Relaxed structures: P63/mmc K3P(10-10) on Pmc21 AlInN2(010) [wurtzite (10-10)]

1 cell of K3P(10-10) on 3 of AlInN2(010), with [1-210] along [001]; the film is strained by −1.0% and −4.9% in the plane and +3.1% along its normal. The learned potential PET-MAD placed the film on the substrate, for up to three pairs of terminations. DFT then relaxed up to 6 Å on each side of the interface, with the rest of the substrate held and the rest of the film rigid, and the same atoms of each slab alone.

The interface (24 Al, 24 In, 30 K, 48 N and 10 P atoms), relaxed in r2SCAN+rVV10:
136
Lattice="0 5.3682 0 -9.8641 0 0 0 0 61.44" pbc="T T F"
N -6.577 3.134 6.961
N -3.288 3.134 6.961
N 0 3.134 6.961
In -6.578 5.17 7.12
In -3.29 5.17 7.12
In -0.002 5.17 7.12
Al -8.22 2.661 7.744
Al -4.932 2.661 7.744
Al -1.644 2.661 7.744
N -8.222 0.783 7.984
N -4.934 0.783 7.984
N -1.646 0.783 7.984
N -8.221 3.475 9.509
N -4.933 3.475 9.509
N -1.645 3.475 9.509
Al -8.22 5.346 9.724
Al -4.932 5.346 9.724
Al -1.644 5.346 9.724
N -6.577 0.509 10.54
N -3.289 0.509 10.54
N -0.001 0.509 10.54
In -6.577 2.694 10.604
In -3.289 2.694 10.604
In -0.001 2.694 10.604
In -6.576 5.364 12.634
In -3.288 5.364 12.634
In 0 5.364 12.634
N -6.576 3.183 12.714
N -3.288 3.183 12.714
N 0 3.183 12.714
Al -8.22 2.673 13.578
Al -4.932 2.673 13.578
Al -1.644 2.673 13.578
N -8.22 0.796 13.73
N -4.932 0.796 13.73
N -1.644 0.796 13.73
N -8.22 3.481 15.274
N -4.932 3.481 15.274
N -1.644 3.481 15.274
Al -8.22 5.357 15.426
Al -4.932 5.357 15.426
Al -1.644 5.357 15.426
N -6.576 0.499 16.29
N -3.288 0.499 16.29
N 0 0.499 16.29
In -6.576 2.68 16.369
In -3.288 2.68 16.369
In 0 2.68 16.369
In -6.576 5.364 18.397
In -3.288 5.364 18.397
In 0 5.364 18.397
N -6.576 3.183 18.476
N -3.288 3.183 18.476
N 0 3.183 18.476
Al -8.22 2.673 19.34
Al -4.932 2.673 19.34
Al -1.644 2.673 19.34
N -8.22 0.796 19.492
N -4.932 0.796 19.492
N -1.644 0.796 19.492
N -8.22 3.481 21.036
N -4.932 3.481 21.036
N -1.644 3.481 21.036
Al -8.22 5.357 21.188
Al -4.932 5.357 21.188
Al -1.644 5.357 21.188
N -6.576 0.499 22.052
N -3.288 0.499 22.052
N 0 0.499 22.052
In -6.576 2.68 22.131
In -3.288 2.68 22.131
In 0 2.68 22.131
In -3.287 0.006 24.16
N -6.57 3.183 24.244
N -3.287 3.194 24.223
N -0.004 3.183 24.244
In -9.857 5.366 24.162
In -6.581 5.366 24.162
Al -8.219 2.662 25.062
Al -4.902 2.666 25.09
Al -1.672 2.666 25.091
N -4.943 0.792 25.234
N -1.631 0.792 25.235
N -8.219 0.79 25.278
N -8.219 3.466 26.809
N -4.889 3.468 26.803
N -1.684 3.468 26.803
Al -8.219 5.35 27.01
Al -4.884 5.356 26.957
Al -1.69 5.356 26.958
In -6.532 2.53 27.67
In -0.042 2.53 27.669
N -3.287 0.485 27.786
N -6.571 0.447 27.874
N -0.003 0.447 27.875
In -3.287 2.634 28.061
K -4.925 0.127 30.061
K -1.65 0.127 30.066
K -8.223 0.432 30.412
P -3.292 2.848 30.591
P -8.233 3.217 32.681
K -5.229 2.996 32.86
K -1.375 3.01 32.874
K -8.237 0.498 34.247
K -3.309 0.431 34.394
K -0.033 3.144 36.064
K -6.562 3.161 36.061
P -3.296 3.155 36.175
P -8.23 0.464 37.644
K -4.968 0.459 37.755
K -1.63 0.481 37.757
K -8.243 3.149 39.376
K -3.305 3.156 39.481
K -6.562 0.476 41.099
K -0.033 0.46 41.102
P -3.296 0.471 41.213
P -8.23 3.148 42.682
K -4.968 3.143 42.793
K -1.63 3.165 42.795
K -8.243 0.465 44.414
K -3.305 0.472 44.519
K -0.033 3.144 46.14
K -6.562 3.161 46.137
P -3.296 3.155 46.251
P -8.23 0.464 47.72
K -4.968 0.459 47.831
K -1.63 0.481 47.834
K -8.254 3.15 49.391
K -3.308 3.159 49.731
K -6.548 0.466 51.139
K -0.062 0.465 51.161
P -3.307 0.47 51.503
P -8.238 3.148 52.641
K -1.601 3.146 53.076
K -5.01 3.152 53.059
K -8.217 0.458 54.495

The strained slab of P63/mmc K3P(10-10) alone (30 K and 10 P atoms), relaxed in r2SCAN+rVV10:
40
Lattice="0 5.3682 0 -9.8641 0 0 0 0 38.4" pbc="T T F"
K -3.283 3.147 6.649
K -6.522 0.461 8.13
K -0.065 0.461 8.138
P -3.295 0.462 8.497
P -8.227 3.144 9.685
K -4.973 3.145 9.963
K -1.617 3.147 9.978
K -8.229 0.459 11.463
K -3.307 0.462 11.728
K -0.027 3.134 13.315
K -6.556 3.151 13.312
P -3.29 3.146 13.426
P -8.224 0.455 14.895
K -4.962 0.449 15.006
K -1.624 0.472 15.009
K -8.237 3.14 16.627
K -3.299 3.147 16.732
K -6.556 0.467 18.35
K -0.027 0.45 18.353
P -3.29 0.462 18.464
P -8.224 3.139 19.933
K -4.962 3.134 20.044
K -1.624 3.156 20.047
K -8.237 0.456 21.665
K -3.299 0.463 21.77
K -0.027 3.134 23.392
K -6.556 3.151 23.389
P -3.29 3.146 23.502
P -8.224 0.455 24.972
K -4.962 0.449 25.083
K -1.624 0.472 25.085
K -8.248 3.141 26.642
K -3.302 3.149 26.982
K -6.542 0.456 28.39
K -0.056 0.455 28.412
P -3.301 0.461 28.754
P -8.232 3.138 29.892
K -5.003 3.143 30.311
K -1.595 3.137 30.327
K -8.211 0.449 31.747
